Relaxed structures: P-3m1 CaMg2Bi2(0001) on F-43m ZnTe(111)A

3 cells of CaMg2Bi2(0001) on 4 of ZnTe(111)A, with [01-10] along [10-1]; the film is strained by +5.0% and +5.0% in the plane and −3.3% along its normal. The learned potential PET-MAD placed the film on the substrate, for up to three pairs of terminations. DFT then relaxed up to 6 Å on each side of the interface, with the rest of the substrate held and the rest of the film rigid, and the same atoms of each slab alone.

The interface (18 Bi, 9 Ca, 18 Mg, 28 Te and 28 Zn atoms), relaxed in r2SCAN+rVV10:
101
Lattice="8.606 0 0 4.303 7.453 0 0 0 57.6" pbc="T T F"
Te 4.363 2.514 6.562
Te 8.567 2.516 6.561
Te 6.464 6.159 6.559
Zn 0.505 0.29 7.713
Zn 3.817 0.288 7.709
Zn 2.161 3.158 7.708
Zn 6.464 3.732 7.675
Te 6.459 3.728 10.3
Te 10.761 3.743 10.265
Te 8.62 7.446 10.269
Te 12.898 7.447 10.268
Zn 2.152 1.244 11.158
Zn 6.455 1.262 11.151
Zn 4.322 4.961 11.152
Zn 8.593 4.961 11.151
Te 2.152 1.242 13.787
Te 6.455 1.242 13.787
Te 4.303 4.969 13.787
Te 8.606 4.969 13.787
Zn 4.303 2.484 14.665
Zn 8.606 2.484 14.665
Zn 6.455 6.211 14.665
Zn 10.758 6.211 14.665
Te 4.303 2.484 17.3
Te 8.606 2.484 17.3
Te 6.455 6.211 17.3
Te 10.758 6.211 17.3
Zn 0 0 18.178
Zn 4.303 0 18.178
Zn 2.152 3.726 18.178
Zn 6.455 3.726 18.178
Te 0 0 20.813
Te 4.303 0 20.813
Te 2.151 3.726 20.813
Te 6.455 3.726 20.813
Zn 2.152 1.242 21.692
Zn 6.455 1.242 21.692
Zn 4.303 4.969 21.692
Zn 8.606 4.969 21.692
Te 2.152 1.242 24.327
Te 6.455 1.242 24.327
Te 4.303 4.969 24.327
Te 8.606 4.969 24.327
Zn 4.3 2.482 25.214
Zn 8.602 2.492 25.186
Zn 6.462 6.207 25.196
Zn 10.749 6.204 25.184
Te 4.301 2.493 27.82
Te 8.509 2.576 27.837
Te 10.721 6.099 27.838
Te 6.574 6.267 27.848
Zn 8.598 0.008 28.411
Zn 4.502 0.187 29.048
Zn 2.188 3.47 29.026
Zn 6.194 3.83 29.039
Mg 8.396 2.692 30.842
Mg 10.713 5.96 30.83
Mg 6.785 6.275 30.872
Te 0.053 0.004 31.116
Bi 2.278 3.406 31.725
Bi 6.069 3.773 31.746
Bi 4.594 0.315 31.757
Ca 8.604 4.981 33.491
Ca 4.249 2.516 33.909
Ca 8.521 0.074 34.112
Bi 2.804 0.039 35.599
Bi 7.125 2.556 35.611
Bi 11.407 5.031 35.606
Mg 5.68 0.056 36.551
Mg 9.983 2.54 36.551
Mg 5.68 5.024 36.551
Mg 2.81 0.053 38.57
Mg 7.113 2.537 38.57
Mg 11.416 5.021 38.57
Bi 5.678 0.054 39.487
Bi 9.981 2.539 39.487
Bi 5.678 5.023 39.487
Ca 8.546 0.054 41.262
Ca 4.244 2.539 41.262
Ca 8.546 5.023 41.262
Bi 2.808 0.055 43.033
Bi 7.111 2.539 43.033
Bi 11.414 5.024 43.033
Mg 5.68 0.056 43.951
Mg 9.983 2.54 43.951
Mg 5.68 5.024 43.951
Mg 2.81 0.053 45.969
Mg 7.113 2.537 45.969
Mg 11.416 5.021 45.969
Bi 5.678 0.054 46.886
Bi 9.981 2.539 46.886
Bi 5.678 5.023 46.886
Ca 8.549 0.053 48.648
Ca 4.246 2.538 48.648
Ca 8.549 5.022 48.648
Bi 2.805 0.055 50.536
Bi 7.108 2.539 50.536
Bi 11.411 5.024 50.536
Mg 5.675 0.055 50.97
Mg 9.978 2.54 50.97
Mg 5.675 5.024 50.97

The strained slab of P-3m1 CaMg2Bi2(0001) alone (18 Bi, 9 Ca and 18 Mg atoms), relaxed in r2SCAN+rVV10:
45
Lattice="8.606 0 0 4.303 7.453 0 0 0 33.6" pbc="T T F"
Mg 2.835 0.085 7.02
Mg 7.138 2.57 7.018
Mg 11.442 5.054 7.019
Bi 5.706 0.081 7.489
Bi 10.009 2.566 7.489
Bi 5.707 5.05 7.491
Ca 8.573 0.084 9.413
Ca 4.271 2.568 9.413
Ca 8.575 5.051 9.413
Bi 2.837 0.086 11.16
Bi 7.14 2.57 11.161
Bi 11.443 5.055 11.16
Mg 5.708 0.084 12.091
Mg 10.011 2.569 12.091
Mg 5.708 5.053 12.091
Mg 2.838 0.081 14.109
Mg 7.141 2.566 14.109
Mg 11.444 5.05 14.109
Bi 5.707 0.083 15.026
Bi 10.01 2.568 15.026
Bi 5.707 5.052 15.026
Ca 8.575 0.083 16.801
Ca 4.272 2.568 16.801
Ca 8.575 5.052 16.801
Bi 2.837 0.084 18.573
Bi 7.14 2.568 18.573
Bi 11.443 5.053 18.573
Mg 5.708 0.084 19.49
Mg 10.011 2.569 19.49
Mg 5.708 5.053 19.49
Mg 2.838 0.081 21.509
Mg 7.141 2.566 21.509
Mg 11.444 5.05 21.509
Bi 5.707 0.083 22.426
Bi 10.01 2.568 22.426
Bi 5.707 5.052 22.426
Ca 8.577 0.082 24.187
Ca 4.274 2.566 24.187
Ca 8.577 5.051 24.187
Bi 2.834 0.084 26.076
Bi 7.137 2.568 26.076
Bi 11.44 5.053 26.076
Mg 5.704 0.084 26.509
Mg 10.007 2.569 26.509
Mg 5.704 5.053 26.509
